Relaxed point defects in Sc2SeO5 (P21/c)

Each is one defect in a periodic cell, named by the atoms that it adds and removes. Nearby atoms may have rearranged, and its site needn't be the most stable one. Unless it was free, the lattice is the bulk crystal's, which may come from another functional.

O in place of one Se atom (O41Sc16Se7, charge -3, atomic moments summing to 0.9 μB), loosely relaxed in r2SCAN:
64
Lattice="7.8997 -5.2771 -0.018 7.8997 5.2771 -0.018 3.5145 0 10.3095" pbc="T T T"
O 8.019 -1.377 0.334
O 8.013 3.91 0.269
O 13.351 -0.731 0.791
O 5.418 -0.754 0.851
O 11.039 -1.966 0.997
O 2.808 -1.472 1.231
Sc 7.361 0.238 1.471
Sc 15.307 0.169 1.491
Se 11.829 -0.605 1.584
O 6.309 -3.396 1.839
Se 3.98 -0.434 1.783
O 6.192 1.896 1.825
O 9.232 -3.953 1.856
O 9.167 1.418 1.909
O 12.285 -1.225 3.141
O 4.445 -1.257 3.235
O 15.278 -0.774 3.231
O 7.388 -0.731 3.258
Se 9.668 -3.274 3.381
Se 9.59 2.086 3.431
Sc 6.241 -2.44 3.576
Sc 6.201 2.905 3.58
O 2.592 0.71 4.092
O 10.422 0.784 4.092
O 8.17 -3.39 4.196
O 8.083 1.894 4.252
O 13.405 1.287 4.658
O 5.54 1.275 4.777
Sc 12.031 -0.102 5.11
Sc 7.276 0.079 5.101
Sc 4.162 -0.207 5.182
Sc 15.198 0.137 5.244
O 13.722 -1.356 5.433
O 5.904 -1.354 5.472
O 11.159 -1.962 5.92
O 11.245 3.271 5.972
O 8.871 4.282 6.042
O 8.848 -0.787 6.158
Sc 13.051 -2.916 6.63
O 15.039 1.318 6.742
Sc 13.368 2.24 6.718
Se 9.679 -2.098 6.825
Se 9.752 3.08 6.792
O 11.991 0.678 6.936
O 4.027 0.66 6.985
O 6.979 1.205 7.04
O 10.175 -1.427 8.315
O 10.134 3.811 8.309
O 13.033 -2.051 8.403
O 13.14 3.34 8.437
Se 7.433 0.547 8.571
Sc 4.04 -0.351 8.768
Sc 12.069 -0.217 8.762
O 8.12 -2.829 9.041
O 8.25 1.852 9.225
O 5.936 0.686 9.415
O 13.622 0.583 9.558
O 11.225 -4.006 9.908
O 11.135 1.263 9.932
Sc 12.947 -2.791 10.237
O 15.56 2.11 10.242
Sc 13.174 2.333 10.211
Sc 9.812 -2.554 10.286
Sc 9.856 2.737 10.265

O in place of one Se atom (O41Sc16Se7, charge +1, atomic moments summing to 0.9 μB), loosely relaxed in r2SCAN:
64
Lattice="7.8997 -5.2771 -0.018 7.8997 5.2771 -0.018 3.5145 0 10.3095" pbc="T T T"
Sc 6.356 -2.511 0.034
Sc 6.3 2.752 -0.012
Sc 9.462 2.598 0.082
O 8.035 -1.347 0.322
O 8.042 3.976 0.336
O 13.4 -0.71 0.825
O 5.517 -0.702 0.87
O 3.237 -1.894 1.008
O 11.05 -1.855 1.003
Sc 15.291 0.249 1.532
Se 11.892 -0.55 1.648
Sc 7.421 0.238 1.559
Se 4.009 -0.567 1.706
O 6.203 -3.366 1.839
O 6.245 1.905 1.821
O 9.192 -3.865 1.884
O 9.212 1.419 1.931
O 4.433 -1.236 3.229
O 12.338 -1.19 3.188
O 15.311 -0.756 3.273
O 7.4 -0.745 3.304
Se 9.64 -3.193 3.409
Se 9.643 2.095 3.465
Sc 6.232 -2.402 3.629
Sc 6.213 2.867 3.592
O 2.589 0.794 4.083
O 10.51 0.821 4.119
O 8.138 -3.38 4.25
O 8.131 1.906 4.281
O 5.562 1.313 4.808
O 13.519 1.314 4.862
Sc 12.062 -0.117 5.135
Sc 7.287 0.103 5.144
Sc 15.227 0.067 5.094
Sc 4.121 -0.102 5.154
O 5.846 -1.318 5.492
O 13.777 -1.334 5.453
O 11.207 -1.91 6.02
O 11.184 3.368 6.023
O 8.846 -0.816 6.162
O 16.768 -0.756 6.167
Sc 13.119 -2.895 6.674
Sc 13.026 2.422 6.673
Se 9.679 -2.119 6.802
Se 9.662 3.208 6.851
O 4.035 0.721 7.003
O 11.931 0.726 6.985
O 7.008 1.209 7.078
O 14.971 1.353 7.067
O 15.451 1.06 8.313
O 13.048 -1.941 8.443
O 10.067 -1.476 8.366
O 10.134 3.836 8.383
O 13.12 3.306 8.487
Se 7.436 0.522 8.596
Sc 11.845 -0.314 8.682
Sc 4.007 -0.245 8.755
O 8.091 -3.19 8.889
O 8.287 1.799 9.279
O 5.922 0.693 9.428
O 13.622 0.747 9.425
O 11.226 -3.969 9.937
O 11.302 1.306 9.96
Sc 13.013 -2.77 10.273

Sc in place of one O atom (O39Sc17Se8, charge +1), loosely relaxed in r2SCAN:
64
Lattice="7.8997 -5.2771 -0.018 7.8997 5.2771 -0.018 3.5145 0 10.3095" pbc="T T T"
O 7.972 -1.303 0.312
O 8.054 3.977 0.317
O 13.467 -0.593 0.797
O 5.379 -0.775 0.899
O 11.088 3.095 0.95
Sc 7.267 0.224 1.483
Sc 15.35 0.295 1.552
Se 3.838 -0.824 1.709
Se 11.942 -0.335 1.654
O 6.242 -3.376 1.785
O 9.051 1.378 1.844
O 6.01 1.989 1.834
O 9.607 -3.661 1.892
Sc 11.84 -3.055 1.938
O 12.332 -1.352 3.103
O 4.267 -1.445 3.239
O 7.25 -0.654 3.243
O 15.308 -0.77 3.257
Se 9.682 1.949 3.346
Sc 6.175 -2.424 3.559
O 3.872 1.218 3.554
Se 9.698 -3.52 3.765
Sc 6.346 2.861 3.759
O 10.393 0.55 3.953
O 7.899 -3.354 4.093
O 8.232 1.901 4.282
O 13.332 1.303 4.746
Sc 11.982 -0.161 5.121
Sc 4.311 -0.056 5.093
Sc 7.435 0.015 5.101
Sc 15.153 0.205 5.055
O 5.893 1.316 5.089
O 13.753 -1.302 5.45
O 5.91 -1.342 5.461
O 11.187 3.46 5.956
O 11.264 -1.942 6.097
O 16.739 -0.683 6.118
O 8.914 -0.822 6.221
Sc 13.033 2.388 6.614
Sc 13.171 -2.86 6.738
Se 9.654 3.253 6.713
Se 9.722 -2.145 6.846
O 11.84 0.73 6.936
O 4.07 0.753 6.97
O 14.823 1.224 7.004
O 7.198 1.508 7.424
O 10.037 3.832 8.317
O 10.098 -1.486 8.393
O 12.993 3.331 8.397
O 13.083 -1.869 8.494
Se 15.253 0.51 8.508
Sc 3.97 -0.267 8.682
Sc 11.842 -0.236 8.7
Se 7.413 0.778 8.921
O 16.147 1.765 9.167
O 13.754 0.707 9.362
O 5.806 0.621 9.485
O 11.233 -3.957 9.939
O 11.104 1.333 9.908
O 7.742 2.133 10.024
Sc 12.822 -2.768 10.242
Sc 12.926 2.477 10.218
Sc 9.729 -2.571 10.274
Sc 9.862 2.904 10.251

Sc in place of one O atom (O39Sc17Se8, charge +3), loosely relaxed in r2SCAN:
64
Lattice="7.8997 -5.2771 -0.018 7.8997 5.2771 -0.018 3.5145 0 10.3095" pbc="T T T"
O 7.978 -1.303 0.27
O 8.034 3.939 0.315
O 13.446 -0.691 0.815
O 5.418 -0.781 0.865
O 11.072 3.149 1.046
Sc 7.354 0.172 1.509
Sc 15.215 0.224 1.509
Se 11.9 -0.489 1.637
Se 3.909 -0.781 1.689
O 6.241 -3.363 1.822
O 9.732 -3.051 1.874
O 9.092 1.364 1.881
O 5.999 1.875 1.88
Sc 4.005 2.078 1.882
O 12.246 -1.537 3.094
O 4.37 -1.271 3.251
O 7.405 -0.758 3.295
O 15.333 -0.743 3.255
Se 9.703 1.924 3.392
Se 9.684 -2.786 3.612
Sc 6.196 -2.417 3.584
Sc 6.422 2.876 3.731
O 10.888 -4.019 3.808
O 8.204 -3.484 4.047
O 10.434 0.532 3.984
O 8.22 1.866 4.302
O 13.467 1.3 4.754
O 5.682 1.308 4.889
Sc 12.035 -0.135 5.139
Sc 7.347 0.047 5.146
Sc 15.202 0.151 5.109
Sc 4.177 -0.072 5.168
O 13.802 -1.321 5.43
O 5.858 -1.317 5.463
O 11.214 3.384 5.97
O 11.221 -1.924 6.051
O 16.855 -0.67 6.057
O 8.822 -0.918 6.167
Sc 13.127 -2.865 6.683
Sc 13.095 2.396 6.651
Se 9.672 3.227 6.707
Se 9.702 -2.156 6.871
O 11.881 0.743 6.919
O 4.059 0.74 6.998
O 14.875 1.21 7.025
O 7.108 1.427 7.359
O 10.049 3.795 8.315
O 13.067 -1.853 8.407
O 10.076 -1.439 8.381
O 13.031 3.329 8.43
Se 15.282 0.502 8.542
Sc 3.975 -0.294 8.718
Sc 11.844 -0.216 8.681
Se 7.389 0.718 8.867
O 16.15 1.761 9.229
O 13.771 0.687 9.38
O 5.814 0.604 9.523
O 11.146 1.311 9.944
O 11.255 -3.977 9.985
O 7.779 2.072 9.986
Sc 12.837 -2.732 10.146
Sc 12.954 2.463 10.243
Sc 9.883 2.834 10.201
Sc 9.756 -2.571 10.271

Sc in place of one O atom (O39Sc17Se8, charge +5), loosely relaxed in r2SCAN:
64
Lattice="7.8997 -5.2771 -0.018 7.8997 5.2771 -0.018 3.5145 0 10.3095" pbc="T T T"
O 7.857 -1.322 0.22
O 7.984 3.896 0.338
O 13.203 -0.91 0.783
O 11.008 3.151 1.092
O 5.508 -1.112 1.173
Sc 7.368 0.139 1.552
Sc 15.298 0.053 1.596
O 10.045 -2.278 1.746
Se 3.899 -0.808 1.729
Se 12.246 0.081 1.826
O 9.07 1.367 1.903
O 6.05 1.822 1.949
Sc 4.146 2.298 1.865
O 13.488 1.267 2.04
O 12.41 -1.161 3.097
O 8.171 -3.608 3.193
O 4.176 -1.259 3.346
O 15.466 -0.889 3.31
O 7.39 -0.846 3.338
Se 9.585 -2.652 3.395
Se 9.678 2.016 3.381
O 10.893 -3.821 3.49
Sc 6.03 -2.348 3.607
O 10.712 0.762 3.848
Sc 6.493 2.796 3.813
O 8.273 1.741 4.373
O 13.593 1.33 4.799
O 5.662 1.286 4.944
Sc 15.26 0.15 5.085
Sc 12.105 -0.112 5.164
Sc 4.101 -0.031 5.208
Sc 7.329 -0.008 5.207
O 5.789 -1.333 5.428
O 13.911 -1.318 5.479
O 11.304 -1.919 6.019
O 8.821 -1.102 6.034
O 17.041 -0.491 5.971
O 11.252 3.381 6.024
Sc 13.169 -2.878 6.728
Se 9.776 -2.272 6.748
Sc 13.123 2.401 6.709
Se 9.676 3.336 6.675
O 11.901 0.762 6.923
O 14.934 1.219 7.04
O 4.031 0.773 7.055
O 7.098 1.287 7.413
O 10.035 -1.536 8.295
O 10.025 3.846 8.312
O 13.038 -1.863 8.439
Se 15.226 0.424 8.535
O 13.033 3.374 8.475
Sc 11.795 -0.228 8.655
Sc 3.949 -0.287 8.76
Se 7.305 0.633 8.951
O 13.704 0.669 9.328
O 16.109 1.613 9.344
O 5.723 0.651 9.606
O 11.119 1.276 9.943
O 7.806 1.992 9.995
Sc 9.711 -2.557 10.092
Sc 9.865 2.777 10.116
O 11.165 -3.982 10.214
Sc 12.781 -2.705 10.167
Sc 12.942 2.42 10.25

Sc in place of one O atom (O39Sc17Se8, charge -1), loosely relaxed in r2SCAN:
64
Lattice="7.8997 -5.2771 -0.018 7.8997 5.2771 -0.018 3.5145 0 10.3095" pbc="T T T"
Sc 9.254 -2.769 0.023
Sc 6.151 -2.556 0.002
O 7.917 -1.316 0.348
O 8.042 3.975 0.314
Se 11.579 -0.336 0.848
O 13.323 -0.896 0.942
O 5.346 -0.723 0.93
O 11.13 3.058 0.885
Sc 7.25 0.254 1.519
Sc 15.251 0.245 1.559
Se 3.774 -0.813 1.705
O 6.171 -3.397 1.805
O 9.205 -3.912 1.901
O 9.076 1.336 1.855
O 6.177 2.025 1.921
Sc 12.109 -2.663 2.068
O 4.236 -1.479 3.22
O 15.428 -0.652 3.343
O 7.223 -0.624 3.275
O 3.783 1.079 3.26
Se 9.768 1.854 3.358
O 12.557 -1.523 3.517
Se 9.711 -3.498 3.608
Sc 6.176 -2.419 3.577
Sc 6.502 2.975 3.891
O 10.466 0.47 3.966
O 7.947 -3.169 4.241
O 8.337 1.856 4.344
O 13.375 1.314 4.763
Sc 4.259 -0.021 5.009
O 5.823 1.349 5.042
Sc 12.105 -0.243 5.053
Sc 7.376 0.027 5.143
Sc 15.251 0.351 5.141
O 5.839 -1.307 5.457
O 13.972 -1.267 5.675
O 11.187 3.432 5.931
O 11.264 -1.945 6.119
O 16.892 -0.534 6.103
O 8.885 -0.839 6.217
Sc 13.046 2.348 6.654
Se 9.66 3.322 6.692
Sc 13.184 -2.861 6.772
Se 9.707 -2.151 6.845
O 4.054 0.743 6.941
O 11.824 0.716 6.917
O 14.875 1.342 7.004
O 7.163 1.391 7.381
O 10.059 3.846 8.316
O 10.046 -1.478 8.4
O 12.997 3.411 8.399
O 13.032 -1.902 8.544
Se 15.218 0.475 8.546
Sc 3.957 -0.225 8.684
Sc 11.805 -0.24 8.668
Se 7.394 0.687 8.908
O 13.601 0.841 9.131
O 16.193 1.72 9.133
O 5.788 0.678 9.511
O 11.165 -3.951 9.94
O 11.115 1.307 9.91
O 7.914 1.998 9.925
Sc 12.933 2.5 10.211
Sc 9.881 2.862 10.226

Sc in place of one O atom (O39Sc17Se8, charge -3), loosely relaxed in r2SCAN:
64
Lattice="7.8997 -5.2771 -0.018 7.8997 5.2771 -0.018 3.5145 0 10.3095" pbc="T T T"
Sc 6.252 -2.556 0.036
O 8.073 3.938 0.223
O 7.94 -1.325 0.329
O 13.413 -0.82 0.889
O 10.94 -1.84 1.042
O 10.925 3.384 1.016
O 5.471 -0.902 1.234
Sc 7.314 0.223 1.545
Sc 15.27 0.209 1.505
Se 11.84 -0.505 1.572
O 9.157 -3.906 1.747
Se 3.846 -0.591 1.752
O 9.198 1.324 1.805
O 6.192 1.911 1.77
O 6.106 -3.506 1.85
O 12.232 -1.212 3.192
Se 9.538 -3.152 3.286
O 4.139 -1.382 3.331
O 7.308 -0.765 3.284
O 15.265 -0.748 3.257
Se 9.53 2.051 3.353
Sc 6.066 -2.361 3.526
Sc 6.112 2.942 3.532
O 10.43 -4.449 3.894
O 7.986 -3.426 4.002
O 10.37 0.805 4.102
O 7.999 1.866 4.087
O 13.356 1.324 4.736
O 5.351 1.351 4.66
Sc 4 -0.063 5.106
Sc 11.997 -0.112 5.097
Sc 7.134 0.192 5.185
Sc 15.188 0.191 5.176
O 5.642 -1.301 5.484
O 13.755 -1.279 5.465
Se 9.735 -2.425 6.018
O 16.86 -0.642 5.97
O 8.574 -1.075 6.103
O 11.24 -1.62 6.403
Se 9.919 3.3 6.583
Sc 13.26 -2.94 6.722
O 15.055 1.723 6.736
Sc 13.171 2.289 6.663
O 6.954 1.263 6.784
O 3.931 0.764 6.927
O 11.725 0.901 6.88
Sc 7.826 -1.94 7.883
O 10.262 3.807 8.266
O 5.538 -1.779 8.423
O 12.964 -1.806 8.441
Sc 11.485 -0.377 8.507
O 9.589 -1.299 8.712
Sc 4.025 -0.195 8.699
O 13.538 0.837 8.996
Se 15.176 0.258 9.17
O 5.727 0.904 9.289
O 15.993 1.836 9.339
O 8.234 1.862 9.29
Se 7.392 0.376 9.405
O 11.138 -3.972 9.885
O 11.172 1.276 9.876
Sc 12.886 -2.674 10.233
Sc 12.933 2.453 10.192
Sc 9.818 2.727 10.188

Sc in place of one O atom (O39Sc17Se8, charge +2, atomic moments summing to 0.8 μB), loosely relaxed in r2SCAN:
64
Lattice="7.8997 -5.2771 -0.018 7.8997 5.2771 -0.018 3.5145 0 10.3095" pbc="T T T"
O 7.988 -1.304 0.272
O 8.064 3.972 0.334
O 5.433 -0.806 0.864
O 13.543 -0.643 0.907
O 11.055 3.191 1.046
Sc 7.334 0.174 1.505
O 9.787 -3.451 1.609
Sc 15.423 0.331 1.58
Se 3.931 -0.76 1.691
Se 11.969 -0.47 1.662
O 6.272 -3.363 1.815
O 9.077 1.375 1.893
O 5.93 1.854 1.865
Sc 3.82 2.093 1.912
O 12.228 -1.518 3.138
O 4.375 -1.283 3.251
O 15.35 -0.796 3.254
O 7.385 -0.733 3.311
Se 9.674 1.949 3.404
Sc 6.21 -2.411 3.572
Sc 6.362 2.865 3.682
O 10.898 -4.053 3.859
O 8.132 -3.576 3.889
Se 9.672 -2.818 3.925
O 10.42 0.575 4.022
O 8.193 1.88 4.303
O 13.467 1.303 4.747
O 5.674 1.309 4.888
Sc 12.037 -0.117 5.135
Sc 15.192 0.121 5.089
Sc 4.183 -0.075 5.174
Sc 7.339 0.073 5.164
O 13.792 -1.321 5.413
O 5.869 -1.32 5.475
O 11.212 3.396 5.996
O 11.259 -1.87 6.1
O 16.845 -0.67 6.075
O 8.814 -0.899 6.202
Sc 13.139 -2.854 6.684
Sc 13.099 2.394 6.656
Se 9.668 3.23 6.733
Se 9.72 -2.146 6.869
O 11.881 0.76 6.925
O 4.04 0.758 6.987
O 14.876 1.201 7.016
O 7.152 1.441 7.275
O 10.032 3.796 8.34
O 13.108 -1.805 8.375
O 10.08 -1.44 8.394
O 13.014 3.316 8.428
Se 15.267 0.503 8.546
Sc 3.959 -0.3 8.709
Sc 11.85 -0.214 8.69
Se 7.412 0.743 8.807
O 16.134 1.768 9.224
O 5.813 0.615 9.369
O 13.761 0.709 9.378
O 11.22 -3.986 9.924
O 7.797 2.077 9.915
O 11.14 1.33 9.964
Sc 12.828 -2.771 10.112
Sc 9.761 -2.589 10.265
Sc 12.938 2.48 10.256
Sc 9.858 2.858 10.288

Sc in place of one O atom (O39Sc17Se8, charge +4, atomic moments summing to 0.7 μB), loosely relaxed in r2SCAN:
64
Lattice="7.8997 -5.2771 -0.018 7.8997 5.2771 -0.018 3.5145 0 10.3095" pbc="T T T"
O 7.885 -1.329 0.238
O 8.082 3.923 0.352
O 13.495 -0.733 0.948
O 5.451 -0.904 0.954
O 11.066 3.121 1.043
Sc 7.353 0.159 1.517
Sc 15.377 0.131 1.575
Se 3.896 -0.801 1.678
O 9.92 -2.589 1.812
O 13.729 1.639 1.789
O 9.071 1.362 1.891
O 6.038 1.826 1.897
Sc 4.081 2.189 1.937
Se 12.457 0.191 1.995
O 12.293 -1.498 3.117
O 4.285 -1.27 3.269
O 15.398 -0.855 3.288
O 7.387 -0.82 3.303
Se 9.658 1.953 3.402
O 8.141 -3.609 3.504
Se 9.618 -2.729 3.522
O 10.828 -3.984 3.64
Sc 6.109 -2.385 3.591
Sc 6.396 2.833 3.763
O 10.533 0.621 3.945
O 8.207 1.788 4.339
O 13.503 1.286 4.728
O 5.644 1.276 4.911
Sc 12.049 -0.179 5.133
Sc 15.222 0.144 5.078
Sc 4.113 -0.064 5.176
Sc 7.32 0.007 5.165
O 5.804 -1.353 5.423
O 13.856 -1.326 5.465
O 11.243 -1.952 6.046
O 11.207 3.381 6.008
O 8.787 -1.06 6.085
O 16.932 -0.558 6.05
Sc 13.137 -2.881 6.7
Sc 13.075 2.376 6.666
Se 9.658 3.303 6.735
Se 9.716 -2.248 6.815
O 11.867 0.728 6.895
O 4.047 0.735 7.025
O 14.88 1.207 6.998
O 7.113 1.403 7.384
O 10.02 -1.515 8.342
O 13.022 -1.846 8.4
O 13.028 3.333 8.438
O 10.049 3.84 8.355
Se 15.229 0.438 8.503
Sc 3.996 -0.294 8.744
Sc 11.775 -0.223 8.651
Se 7.389 0.772 8.924
O 16.137 1.648 9.238
O 13.714 0.664 9.312
O 5.807 0.652 9.566
O 11.123 1.306 9.938
O 7.776 2.151 10.012
O 11.255 -3.982 10.123
Sc 12.82 -2.691 10.138
Sc 9.714 -2.607 10.187
Sc 12.972 2.412 10.237
Sc 9.899 2.838 10.233

Sc in place of one O atom (O39Sc17Se8, charge -2, atomic moments summing to 0.8 μB), loosely relaxed in r2SCAN:
64
Lattice="7.8997 -5.2771 -0.018 7.8997 5.2771 -0.018 3.5145 0 10.3095" pbc="T T T"
Sc 6.255 2.912 0.033
O 7.984 -1.267 0.282
O 8.121 4.01 0.34
O 5.387 -0.8 0.853
Se 11.855 -0.393 0.885
O 11.059 3.156 0.924
O 13.663 -0.629 0.959
Sc 7.216 0.243 1.468
O 9.704 -3.62 1.555
Sc 15.533 0.366 1.57
Se 3.867 -0.798 1.7
O 6.393 -3.324 1.81
O 8.996 1.415 1.87
O 5.822 1.929 1.863
Sc 11.551 -2.953 2.281
O 4.312 -1.5 3.192
O 7.225 -0.613 3.246
O 15.407 -0.664 3.304
Se 9.658 1.968 3.373
O 12.297 -1.589 3.478
Sc 6.203 -2.418 3.591
O 3.511 0.928 3.669
Sc 6.295 2.997 3.713
O 10.39 0.6 3.994
Se 9.68 -3.503 4.323
O 8.212 1.93 4.304
O 7.86 -3.194 4.389
O 13.333 1.295 4.734
O 5.763 1.346 4.947
Sc 12.028 -0.22 5.025
Sc 7.366 0.084 5.123
Sc 4.262 -0.12 5.169
Sc 15.219 0.244 5.163
O 5.898 -1.328 5.496
O 13.855 -1.274 5.529
O 11.174 3.41 6.003
O 11.306 -1.858 6.245
O 8.892 -0.835 6.189
O 8.784 4.41 6.211
Sc 13.098 2.314 6.645
Sc 13.194 -2.848 6.698
Se 9.683 3.159 6.83
Se 9.72 -2.118 6.882
O 11.817 0.761 6.919
O 4.066 0.763 6.982
O 14.853 1.245 7.025
O 7.172 1.304 7.124
O 13.152 -1.783 8.406
O 10.04 -1.39 8.435
O 13.007 3.353 8.396
O 10.07 3.859 8.38
Se 15.266 0.452 8.631
Sc 3.99 -0.269 8.7
Sc 11.836 -0.206 8.66
Se 7.451 0.618 8.666
O 16.189 1.783 9.139
O 5.857 0.694 9.286
O 13.66 0.789 9.259
O 8.059 1.946 9.535
O 11.232 -3.94 9.862
O 11.098 1.37 9.944
Sc 12.844 -2.755 10.155
Sc 12.893 2.487 10.227
Sc 9.762 -2.577 10.272

Sc in place of one Se atom (O40Sc17Se7, charge -1), loosely relaxed in r2SCAN:
64
Lattice="7.8997 -5.2771 -0.018 7.8997 5.2771 -0.018 3.5145 0 10.3095" pbc="T T T"
Sc 6.386 2.756 0.028
O 8.14 -1.304 0.319
O 8.1 3.936 0.331
O 5.504 -0.728 0.84
O 13.391 -0.697 0.793
O 11.088 -1.857 1.014
O 11.109 3.334 0.97
Sc 7.406 0.225 1.505
Sc 15.345 0.242 1.505
Se 3.976 -0.603 1.641
Se 11.897 -0.535 1.656
O 6.267 -3.38 1.821
O 6.233 1.906 1.846
O 9.271 -3.894 1.917
O 9.176 1.41 1.91
O 4.404 -1.218 3.194
O 12.345 -1.207 3.176
O 7.382 -0.714 3.285
O 15.321 -0.742 3.264
Se 9.628 2.07 3.431
Se 9.645 -3.215 3.452
Sc 6.198 -2.395 3.548
Sc 6.234 2.896 3.599
O 10.422 0.743 4.085
O 10.394 -4.529 4.193
O 8.104 -3.335 4.205
O 8.132 1.93 4.295
O 13.385 1.316 4.678
O 5.557 1.32 4.801
Sc 11.996 -0.113 5.132
Sc 7.281 0.089 5.132
Sc 15.13 0.17 5.109
Sc 4.133 -0.114 5.166
O 13.728 -1.309 5.437
O 5.827 -1.323 5.457
O 10.983 3.461 5.944
O 11.178 -1.926 5.996
O 8.812 -0.811 6.212
O 16.426 -0.834 6.532
Sc 13.093 -2.876 6.655
Sc 13.228 2.329 6.668
O 14.931 1.316 6.815
Se 9.688 -2.085 6.897
Se 9.623 3.189 6.935
O 4.057 0.717 7.011
O 11.945 0.743 6.952
O 7.011 1.232 7.055
O 13.193 -1.933 8.421
O 10.202 -1.36 8.362
Sc 15.525 0.359 8.411
O 13.094 3.36 8.41
O 10.113 3.922 8.426
Se 7.51 0.609 8.582
Sc 4.078 -0.259 8.788
Sc 12.058 -0.209 8.759
O 8.643 -3.528 9.149
O 8.287 1.967 9.215
O 6.019 0.702 9.445
O 13.814 0.677 9.413
O 11.242 1.31 9.938
O 11.387 -3.966 9.986
Sc 13.071 2.411 10.211
Sc 13.047 -2.746 10.279
Sc 9.879 -2.549 10.25

Sc in place of one Se atom (O40Sc17Se7, charge -2, atomic moments summing to 0.7 μB), loosely relaxed in r2SCAN:
64
Lattice="7.8997 -5.2771 -0.018 7.8997 5.2771 -0.018 3.5145 0 10.3095" pbc="T T T"
O 8.154 -1.304 0.325
O 8.091 3.932 0.316
O 13.374 -0.705 0.786
O 5.524 -0.727 0.851
O 11.061 -1.866 1.013
O 11.116 3.356 0.984
Sc 15.336 0.222 1.492
Sc 7.416 0.26 1.498
Se 11.871 -0.534 1.627
Se 4.004 -0.597 1.659
O 6.283 -3.383 1.822
O 6.226 1.926 1.8
O 9.281 -3.944 1.921
O 9.201 1.437 1.917
O 4.428 -1.232 3.204
O 12.305 -1.185 3.161
O 7.405 -0.716 3.267
O 15.302 -0.736 3.266
Se 9.666 -3.292 3.466
Se 9.591 2.123 3.456
Sc 6.23 -2.401 3.555
Sc 6.199 2.904 3.561
O 10.394 0.818 4.144
O 8.124 -3.359 4.218
O 2.476 0.65 4.235
O 8.056 1.924 4.215
O 13.378 1.327 4.674
O 5.552 1.316 4.784
Sc 11.988 -0.093 5.128
Sc 7.302 0.104 5.115
Sc 4.162 -0.154 5.207
Sc 15.114 0.159 5.159
O 13.689 -1.308 5.401
O 5.902 -1.317 5.452
O 11.169 -1.925 5.973
O 8.829 -0.791 6.209
O 11.302 3.45 6.188
Sc 13.108 -2.867 6.643
O 16.212 -0.849 6.676
Sc 13.186 2.367 6.683
Se 9.601 3.171 6.746
O 14.922 1.369 6.82
Se 9.694 -2.071 6.897
O 11.99 0.698 6.962
O 4.055 0.773 7.002
O 7.009 1.234 7.051
O 13.191 -1.947 8.423
O 10.224 -1.349 8.357
Sc 15.557 0.381 8.39
O 13.138 3.37 8.446
O 10.049 3.981 8.395
Se 7.48 0.581 8.582
Sc 3.988 -0.311 8.729
Sc 12.09 -0.21 8.771
O 8.651 -3.48 9.147
O 8.251 1.9 9.282
O 5.988 0.674 9.432
O 13.841 0.667 9.436
O 11.262 1.314 9.929
O 11.379 -3.981 9.975
Sc 13.09 2.415 10.214
Sc 9.896 2.776 10.234
Sc 13.04 -2.777 10.26
Sc 9.897 -2.543 10.251

Se in place of one O atom (O39Sc16Se9, charge +2), loosely relaxed in r2SCAN:
64
Lattice="7.8997 -5.2771 -0.018 7.8997 5.2771 -0.018 3.5145 0 10.3095" pbc="T T T"
Sc 6.262 -2.573 -0.008
O 8.051 -1.329 0.338
O 8.072 3.964 0.322
O 13.389 -0.664 0.763
O 5.399 -0.759 0.882
O 11.147 3.019 1.037
Sc 7.337 0.148 1.484
Sc 15.366 0.267 1.56
Se 3.856 -0.841 1.694
Se 11.968 -0.73 1.712
Se 4.03 2.082 1.728
O 6.259 -3.385 1.841
O 5.863 2.084 1.758
O 9.296 -3.685 1.922
O 8.997 1.438 1.919
O 4.359 -1.323 3.249
O 12.614 -0.857 3.266
O 7.315 -0.688 3.266
O 15.407 -0.706 3.306
Se 9.611 2.045 3.414
Se 9.65 -3.154 3.56
Sc 6.197 -2.4 3.613
Sc 6.328 2.979 3.773
O 10.438 0.709 4
O 10.336 -4.542 4.19
O 8.087 -3.3 4.262
O 8.135 1.925 4.318
O 5.539 1.358 4.775
O 13.474 1.356 4.846
Sc 7.28 0.109 5.14
Sc 4.118 -0.096 5.15
Sc 12.008 -0.027 5.187
Sc 15.227 0.186 5.159
O 5.849 -1.289 5.484
O 13.795 -1.287 5.483
O 11.199 -1.87 6.021
O 11.193 3.365 5.957
O 8.849 -0.758 6.199
O 16.732 -0.786 6.174
Sc 13.082 -2.87 6.665
Sc 13.121 2.429 6.685
Se 9.679 -2.065 6.846
Se 9.689 3.189 6.78
O 4.04 0.737 6.988
O 11.904 0.787 7.014
O 6.979 1.236 7.025
O 14.883 1.215 7.081
O 10.182 3.889 8.3
O 13.088 -1.903 8.443
O 10.12 -1.43 8.389
Se 7.482 0.586 8.529
O 13.117 3.348 8.473
Se 15.328 0.513 8.585
Sc 4.078 -0.259 8.724
Sc 11.899 -0.24 8.722
O 8.326 1.924 9.109
O 16.18 1.799 9.237
O 5.976 0.722 9.396
O 13.819 0.664 9.443
O 11.274 -3.973 9.947
O 11.191 1.309 9.975
Sc 9.908 2.852 10.077
Sc 12.887 -2.832 10.185
Sc 12.976 2.459 10.278
